Relaxed structures from a DFT study of gaseous C2F5COF; name: pentafluoropropionyl fluoride

They can include metastable forms and fragments. An ion may have rearranged or come apart. Learned potentials proposed many of the starting structures.

The neutral form of the molecule with SMILES FC(F)(F)C(F)(F)C(F)=O (3 C, 6 F and 1 O atoms, singlet), relaxed in ωB97X-D3(BJ):
10
pbc="F F F"
F 1.478 0.812 0.841
C 1.138 0.111 -0.243
F 1.08 0.935 -1.288
F 2.063 -0.815 -0.471
C -0.24 -0.566 -0.005
F -0.094 -1.484 0.958
F -0.623 -1.176 -1.144
C -1.328 0.441 0.435
F -1.691 1.206 -0.595
O -1.783 0.537 1.513

The cation of the molecule with SMILES FC(F)(F)C(F)(F)C(F)=O (3 C, 6 F and 1 O atoms, charge +1, doublet), relaxed in ωB97X-D3(BJ):
10
pbc="F F F"
F 1.524 0.59 0.98
C 1.196 0.03 -0.16
F 1.034 0.938 -1.106
F 2.065 -0.884 -0.52
C -0.195 -0.731 0.039
F -0.298 -1.41 1.121
F -0.633 -1.345 -1.004
C -1.368 0.716 0.232
F -1.93 0.925 -0.88
O -1.394 1.169 1.298

The anion of the molecule with SMILES FC(F)(F)C(F)(F)C(F)=O (3 C, 6 F and 1 O atoms, charge -1, doublet), relaxed in ωB97X-D3(BJ):
10
pbc="F F F"
F 1.505 0.675 0.953
C 1.082 0.111 -0.184
F 1.042 1.06 -1.128
F 2.041 -0.775 -0.562
C -0.3 -0.574 -0.003
F -0.09 -1.54 0.945
F -0.534 -1.218 -1.189
C -1.475 0.292 0.418
F -1.81 1.078 -0.758
O -1.461 0.891 1.509

The neutral form of the molecule with SMILES O=[C]C(F)(F)C(F)(F)F (3 C, 5 F and 1 O atoms, doublet), relaxed in ωB97X-D3(BJ):
9
pbc="F F F"
O -1.907 -1.246 -0.213
C -1.733 -0.118 0.031
C -0.353 0.612 0.152
F -0.341 1.612 -0.744
F -0.268 1.119 1.392
C 0.879 -0.295 -0.099
F 2.002 0.411 0.024
F 0.898 -1.29 0.787
F 0.823 -0.804 -1.329

The cation of the molecule with SMILES O=[C]C(F)(F)C(F)(F)F (3 C, 5 F and 1 O atoms, charge +1, singlet), relaxed in ωB97X-D3(BJ):
9
pbc="F F F"
O 2.119 -0.307 -1.515
C 1.361 0.06 -0.798
C 0.243 0.596 0.255
F -0.131 1.761 -0.203
F 0.861 0.678 1.403
C -0.901 -0.482 0.23
F -0.369 -1.636 0.609
F -1.332 -0.57 -1.021
F -1.851 -0.098 1.042

The anion of the molecule with SMILES O=[C]C(F)(F)C(F)(F)F (3 C, 5 F and 1 O atoms, charge -1, singlet), relaxed in ωB97X-D3(BJ):
9
pbc="F F F"
O -1.773 -1.025 -0.999
C -1.707 0.183 -0.831
C -0.299 0.636 -0.076
F 0.354 1.536 -0.883
F -0.625 1.309 1.077
C 0.751 -0.406 0.327
F 1.847 0.136 0.933
F 0.245 -1.295 1.194
F 1.206 -1.075 -0.742

The neutral form of the molecule with SMILES O=C(F)[C](F)C(F)(F)F (3 C, 5 F and 1 O atoms, doublet), relaxed in ωB97X-D3(BJ):
9
pbc="F F F"
O 1.36 1.025 -1.207
C 1.332 0.59 -0.1
F 2.364 0.699 0.75
C 0.213 -0.108 0.494
F 0.274 -0.517 1.737
C -1.083 -0.363 -0.249
F -0.858 -1.007 -1.397
F -1.895 -1.106 0.505
F -1.706 0.787 -0.534

The cation of the molecule with SMILES O=C(F)[C](F)C(F)(F)F (3 C, 5 F and 1 O atoms, charge +1, singlet), relaxed in ωB97X-D3(BJ):
9
pbc="F F F"
O 1.65 0.933 0.491
C 1.423 0.239 -0.45
F 1.983 0.124 -1.583
C 0.269 -0.509 0.095
F 0.473 -1.586 0.695
C -1.174 0.099 0.186
F -1.554 0.109 1.439
F -1.152 1.308 -0.331
F -1.918 -0.716 -0.541

The anion of the molecule with SMILES O=C(F)[C](F)C(F)(F)F (3 C, 5 F and 1 O atoms, charge -1, singlet), relaxed in ωB97X-D3(BJ):
9
pbc="F F F"
O 1.399 -1.506 -0.886
C 1.334 -0.405 -0.376
F 2.554 0.29 -0.225
C 0.291 0.356 0.109
F 0.516 1.608 0.661
C -1.118 -0.005 0.155
F -1.647 -0.034 1.432
F -1.384 -1.203 -0.385
F -1.944 0.899 -0.485

The neutral form of the molecule with SMILES O=C(F)[C](F)F (2 C, 3 F and 1 O atoms, doublet), relaxed in ωB97X-D3(BJ):
6
pbc="F F F"
O 1.495 0.113 -0.941
C 0.755 -0.015 -0.014
F 1.183 -0.221 1.246
C -0.674 0.025 -0.069
F -1.453 -0.116 0.967
F -1.306 0.214 -1.189

The cation of the molecule with SMILES O=C(F)[C](F)F (2 C, 3 F and 1 O atoms, charge +1, singlet), relaxed in ωB97X-D3(BJ):
6
pbc="F F F"
O -1.391 -0.575 -0.885
C -0.818 0.077 -0.105
F -1.23 0.996 0.709
C 0.725 -0.108 0.06
F 1.413 0.595 0.809
F 1.301 -0.986 -0.588

The anion of the molecule with SMILES O=C(F)[C](F)F (2 C, 3 F and 1 O atoms, charge -1, singlet), relaxed in ωB97X-D3(BJ):
6
pbc="F F F"
O 1.526 -0.075 -0.962
C 0.697 -0.118 -0.067
F 1.177 -0.366 1.239
C -0.69 -0.132 -0.085
F -1.4 0.232 1.042
F -1.31 0.458 -1.167

The neutral form of the molecule with SMILES O=C(F)C(F)(F)[C](F)F (3 C, 5 F and 1 O atoms, doublet), relaxed in ωB97X-D3(BJ):
9
pbc="F F F"
O 1.806 -0.014 1.273
C 1.212 -0.114 0.264
F 1.566 -0.941 -0.724
C -0.095 0.623 -0.114
F -0.294 1.604 0.778
F 0.04 1.151 -1.348
C -1.314 -0.291 -0.106
F -1.555 -0.85 1.066
F -1.366 -1.168 -1.088

The cation of the molecule with SMILES O=C(F)C(F)(F)[C](F)F (3 C, 5 F and 1 O atoms, charge +1, singlet), relaxed in ωB97X-D3(BJ):
9
pbc="F F F"
O -0.518 0.712 -1.092
C -1.158 0.201 -0.153
F -2.399 0.242 -0.032
C -0.003 -0.412 0.682
F -0.001 -1.722 0.734
F 0.171 0.143 1.857
C 0.892 0.201 -0.472
F 1.419 -0.601 -1.319
F 1.596 1.236 -0.205

The anion of the molecule with SMILES O=C(F)C(F)(F)[C](F)F (3 C, 5 F and 1 O atoms, charge -1, singlet), relaxed in ωB97X-D3(BJ):
9
pbc="F F F"
O 1.811 -0.538 0.894
C 1.123 -0.284 -0.036
F 1.308 -0.925 -1.215
C -0.087 0.646 -0.086
F 0.139 1.63 0.832
F -0.119 1.241 -1.319
C -1.452 -0.004 0.2
F -1.238 -0.663 1.444
F -1.486 -1.102 -0.713
